Relaxed structures: I41md NbAs(101) on Cmcm NbB(010)

3 cells of NbAs(101) on 6 of NbB(010), with [1-1-1] along [001]; the film is strained by +1.2% and −2.4% in the plane and +0.6% along its normal. The learned potential PET-MAD placed the film on the substrate, for up to three pairs of terminations. DFT then relaxed up to 6 Å on each side of the interface, with the rest of the substrate held and the rest of the film rigid, and the same atoms of each slab alone.

The interface (24 As, 36 B and 60 Nb atoms), relaxed in r2SCAN+rVV10:
120
Lattice="-6.3284 0 0 -3.1642 -9.8767 0 0 0 40.32" pbc="T T F"
Nb -5.54 -6.585 7.447
Nb -2.376 -6.585 7.447
Nb -5.541 -3.293 7.447
Nb -2.376 -3.293 7.447
Nb -5.541 -0.001 7.447
Nb -2.376 -0.001 7.447
B -7.122 -8.235 8.184
B -3.958 -8.235 8.184
B -7.122 -4.943 8.184
B -3.958 -4.943 8.184
B -3.958 -1.651 8.184
B -0.794 -1.651 8.184
B -8.703 -8.232 9.169
B -5.539 -8.232 9.169
B -5.539 -4.94 9.169
B -2.375 -4.94 9.169
B -5.539 -1.647 9.169
B -2.375 -1.647 9.169
Nb -7.119 -6.587 9.928
Nb -3.954 -6.587 9.928
Nb -7.119 -3.295 9.928
Nb -3.954 -3.295 9.928
Nb -3.954 -0.002 9.928
Nb -0.79 -0.002 9.928
Nb -8.702 -8.23 11.745
Nb -5.537 -8.23 11.745
Nb -5.537 -4.938 11.745
Nb -2.373 -4.938 11.745
Nb -5.537 -1.645 11.745
Nb -2.373 -1.645 11.745
B -7.12 -6.585 12.499
B -3.955 -6.585 12.499
B -7.12 -3.292 12.499
B -3.955 -3.292 12.499
B -3.955 0 12.499
B -0.791 0 12.499
B -5.537 -6.584 13.525
B -2.373 -6.584 13.525
B -5.537 -3.292 13.525
B -2.373 -3.292 13.525
B -5.537 0 13.525
B -2.373 0 13.525
Nb -7.122 -8.233 14.279
Nb -3.957 -8.232 14.28
Nb -7.117 -4.935 14.27
Nb -3.954 -4.939 14.267
Nb -3.957 -1.639 14.274
Nb -0.787 -1.644 14.275
Nb -5.532 -6.585 16.105
Nb -2.395 -6.598 16.115
Nb -5.511 -3.291 16.134
Nb -2.382 -3.28 16.087
Nb -5.542 -0.006 16.146
Nb -2.369 -0.001 16.111
B -7.113 -4.956 16.817
B -7.143 -8.237 16.895
B -3.961 -8.245 16.924
B -3.949 -4.936 16.907
B -3.95 -1.654 16.918
B -0.788 -1.621 16.892
B -2.367 -4.91 17.747
B -5.564 -8.227 17.774
B -2.376 -1.628 17.79
B -8.729 -8.253 17.899
B -5.491 -4.946 17.889
B -5.518 -1.66 17.953
Nb -7.074 -3.333 18.515
Nb -7.165 -6.537 18.61
Nb -4.001 -6.612 18.712
Nb -3.971 -0.025 18.689
Nb -3.887 -3.275 18.811
Nb -0.804 -0.052 18.777
As -5.655 -8.232 20.039
As -2.477 -5.555 20.489
As -1.665 -2.371 20.572
Nb -5.463 -1.49 20.675
Nb -6.321 -4.702 20.847
Nb -8.136 -8.034 20.957
Nb -4.294 -6.98 21.782
Nb -3.471 -3.67 21.812
Nb -2.418 -0.319 21.761
As -7.907 -9.792 22.775
As -6.754 -6.431 22.802
As -5.743 -3.089 22.822
As -4.612 -8.765 23.673
As -3.54 -5.454 23.737
As -2.523 -2.161 23.695
Nb -8.617 -7.671 24.235
Nb -7.551 -4.359 24.241
Nb -6.546 -1.081 24.257
Nb -5.43 -6.715 25.059
Nb -4.376 -3.41 25.071
Nb -3.331 -0.112 25.05
As -8.768 -9.418 26.172
As -7.713 -6.125 26.172
As -6.659 -2.833 26.172
As -5.553 -8.483 26.989
As -4.499 -5.191 26.989
As -3.444 -1.899 26.989
Nb -3.24 -7.378 27.571
Nb -2.185 -4.086 27.571
Nb -1.13 -0.794 27.571
Nb -7.409 -9.729 28.398
Nb -6.354 -6.437 28.398
Nb -5.299 -3.144 28.398
As -3.392 -9.153 29.468
As -2.338 -5.861 29.468
As -1.283 -2.568 29.468
As -6.498 -8.192 30.384
As -5.444 -4.9 30.384
As -4.389 -1.608 30.384
Nb -4.133 -7.125 30.939
Nb -3.079 -3.833 30.939
Nb -2.024 -0.541 30.939
Nb -8.477 -9.392 31.621
Nb -7.422 -6.1 31.621
Nb -6.368 -2.808 31.621
As -4.251 -8.99 32.909
As -3.196 -5.697 32.909
As -2.141 -2.405 32.909

The strained slab of I41md NbAs(101) alone (24 As and 24 Nb atoms), relaxed in r2SCAN+rVV10:
48
Lattice="-6.3284 0 0 -3.1642 -9.8767 0 0 0 25.6" pbc="T T F"
As -3.957 -8.889 6.552
As -2.902 -5.596 6.552
As -1.848 -2.304 6.552
Nb -8.025 -7.787 7.175
Nb -6.97 -4.495 7.175
Nb -5.915 -1.203 7.175
Nb -4.739 -6.839 7.916
Nb -3.684 -3.547 7.916
Nb -2.63 -0.254 7.916
As -8.094 -9.569 9.002
As -7.039 -6.277 9.002
As -5.985 -2.985 9.002
As -4.889 -8.616 9.84
As -3.835 -5.324 9.84
As -2.78 -2.032 9.84
Nb -2.57 -7.512 10.396
Nb -1.515 -4.22 10.396
Nb -0.461 -0.928 10.396
Nb -6.749 -9.861 11.222
Nb -5.694 -6.568 11.222
Nb -4.639 -3.276 11.222
As -9.032 -9.275 12.335
As -7.977 -5.982 12.335
As -6.922 -2.69 12.335
As -5.817 -8.341 13.152
As -4.762 -5.048 13.152
As -3.708 -1.756 13.152
Nb -3.503 -7.235 13.734
Nb -2.449 -3.943 13.734
Nb -1.394 -0.651 13.734
Nb -7.672 -9.586 14.561
Nb -6.618 -6.294 14.561
Nb -5.563 -3.002 14.561
As -3.656 -9.01 15.631
As -2.601 -5.718 15.631
As -1.547 -2.425 15.631
As -6.762 -8.049 16.547
As -5.707 -4.757 16.547
As -4.652 -1.465 16.547
Nb -4.397 -6.983 17.102
Nb -3.342 -3.69 17.102
Nb -2.288 -0.398 17.102
Nb -8.741 -9.249 17.784
Nb -7.686 -5.957 17.784
Nb -6.631 -2.665 17.784
As -4.514 -8.847 19.072
As -3.46 -5.554 19.072
As -2.405 -2.262 19.072

The interface (24 As, 36 B and 60 Nb atoms), relaxed in r2SCAN+rVV10:
120
Lattice="-6.3284 0 0 -3.1642 -9.8767 0 0 0 38.4" pbc="T T F"
Nb -5.54 -6.585 6.738
Nb -2.376 -6.585 6.738
Nb -5.541 -3.293 6.738
Nb -2.376 -3.293 6.738
Nb -5.541 -0.001 6.738
Nb -2.376 -0.001 6.738
B -7.122 -8.235 7.474
B -3.958 -8.235 7.474
B -7.122 -4.943 7.474
B -3.958 -4.943 7.474
B -3.958 -1.651 7.474
B -0.794 -1.651 7.474
B -8.703 -8.232 8.459
B -5.539 -8.232 8.459
B -5.539 -4.94 8.459
B -2.375 -4.94 8.459
B -5.539 -1.647 8.459
B -2.375 -1.647 8.459
Nb -7.119 -6.587 9.219
Nb -3.954 -6.587 9.219
Nb -7.119 -3.295 9.219
Nb -3.954 -3.295 9.219
Nb -3.954 -0.002 9.219
Nb -0.79 -0.002 9.219
Nb -8.702 -8.23 11.036
Nb -5.537 -8.23 11.036
Nb -5.537 -4.938 11.036
Nb -2.373 -4.938 11.036
Nb -5.537 -1.645 11.036
Nb -2.373 -1.645 11.036
B -7.12 -6.585 11.79
B -3.955 -6.585 11.79
B -7.12 -3.292 11.79
B -3.955 -3.292 11.79
B -3.955 0 11.79
B -0.791 0 11.79
B -5.537 -6.584 12.816
B -2.373 -6.584 12.816
B -5.537 -3.292 12.816
B -2.373 -3.292 12.816
B -5.537 0 12.816
B -2.373 0 12.816
Nb -7.12 -8.232 13.57
Nb -3.958 -8.235 13.564
Nb -7.118 -4.943 13.559
Nb -3.951 -4.94 13.554
Nb -3.951 -1.643 13.556
Nb -0.79 -1.64 13.556
Nb -8.711 -9.873 15.406
Nb -5.526 -9.87 15.424
Nb -5.529 -6.593 15.43
Nb -2.378 -6.595 15.432
Nb -5.534 -3.289 15.375
Nb -2.364 -3.297 15.383
B -3.939 -4.932 16.148
B -3.947 -1.647 16.125
B -7.121 -8.265 16.211
B -7.107 -4.932 16.159
B -0.792 -1.646 16.165
B -3.959 -8.222 16.287
B -5.531 -1.653 17.02
B -5.505 -4.911 17.056
B -2.361 -4.933 17.092
B -2.364 -1.674 17.111
B -8.726 -8.255 17.165
B -5.529 -8.231 17.166
Nb -7.171 -6.603 17.929
Nb -3.927 -3.283 17.906
Nb -7.078 -3.309 17.977
Nb -3.93 -0.055 18.012
Nb -0.807 -0.07 18.049
Nb -3.953 -6.441 18.134
As -5.433 -1.784 19.505
As -6.271 -5.12 19.788
As -7.258 -8.289 19.936
As -3.081 -4.133 20.296
As -2.075 -0.723 20.402
As -4.152 -7.523 20.497
Nb -9.199 -9.64 21.135
Nb -7.139 -2.992 21.112
Nb -8.23 -6.308 21.151
Nb -3.893 -2.094 21.819
Nb -4.901 -5.394 21.923
Nb -5.964 -8.654 22.043
As -7.202 -4.795 23.025
As -6.147 -1.522 23.035
As -8.284 -8.091 23.068
As -3.99 -3.849 23.815
As -2.946 -0.604 23.85
As -5.03 -7.138 23.894
Nb -3.786 -9.346 24.434
Nb -2.729 -6.029 24.436
Nb -1.677 -2.759 24.426
Nb -6.906 -8.398 25.251
Nb -5.852 -5.105 25.251
Nb -4.797 -1.813 25.251
As -2.86 -7.811 26.366
As -1.805 -4.519 26.366
As -0.751 -1.227 26.366
As -6.051 -6.849 27.19
As -4.997 -3.557 27.19
As -3.942 -0.265 27.19
Nb -4.767 -9.041 27.679
Nb -3.712 -5.749 27.679
Nb -2.658 -2.457 27.679
Nb -7.86 -8.114 28.637
Nb -6.806 -4.822 28.637
Nb -5.751 -1.53 28.637
As -3.887 -7.511 29.532
As -2.832 -4.218 29.532
As -1.777 -0.926 29.532
As -8.011 -9.873 30.709
As -6.956 -6.581 30.709
As -5.902 -3.288 30.709
Nb -5.532 -8.804 31.039
Nb -4.477 -5.512 31.039
Nb -3.422 -2.22 31.039
Nb -2.841 -7.721 31.741
Nb -1.787 -4.429 31.741
Nb -0.732 -1.137 31.741

The strained slab of I41md NbAs(101) alone (24 As and 24 Nb atoms), relaxed in r2SCAN+rVV10:
48
Lattice="-6.3284 0 0 -3.1642 -9.8767 0 0 0 25.6" pbc="T T F"
As -7.224 -8.42 6.813
As -6.17 -5.128 6.813
As -5.115 -1.836 6.813
As -4.103 -7.451 7.592
As -3.048 -4.159 7.593
As -1.993 -0.867 7.593
Nb -9.135 -9.633 8.163
Nb -8.081 -6.341 8.163
Nb -7.026 -3.049 8.163
Nb -5.942 -8.698 8.972
Nb -4.887 -5.405 8.972
Nb -3.832 -2.113 8.972
As -8.229 -8.107 10.111
As -7.174 -4.814 10.111
As -6.12 -1.522 10.111
As -5.027 -7.17 10.955
As -3.972 -3.878 10.956
As -2.917 -0.586 10.956
Nb -3.761 -9.354 11.521
Nb -2.706 -6.062 11.521
Nb -1.651 -2.77 11.521
Nb -6.88 -8.415 12.343
Nb -5.825 -5.123 12.343
Nb -4.77 -1.831 12.343
As -2.833 -7.829 13.458
As -1.778 -4.537 13.458
As -0.724 -1.245 13.458
As -6.024 -6.867 14.282
As -4.97 -3.575 14.282
As -3.915 -0.283 14.282
Nb -4.74 -9.059 14.771
Nb -3.686 -5.767 14.771
Nb -2.631 -2.475 14.771
Nb -7.833 -8.132 15.729
Nb -6.779 -4.84 15.729
Nb -5.724 -1.547 15.729
As -3.86 -7.528 16.624
As -2.805 -4.236 16.624
As -1.751 -0.944 16.624
As -6.929 -6.598 17.802
As -5.875 -3.306 17.802
As -4.82 -0.014 17.802
Nb -5.505 -8.822 18.131
Nb -4.45 -5.529 18.131
Nb -3.396 -2.237 18.131
Nb -2.814 -7.739 18.833
Nb -1.76 -4.447 18.833
Nb -0.705 -1.154 18.833
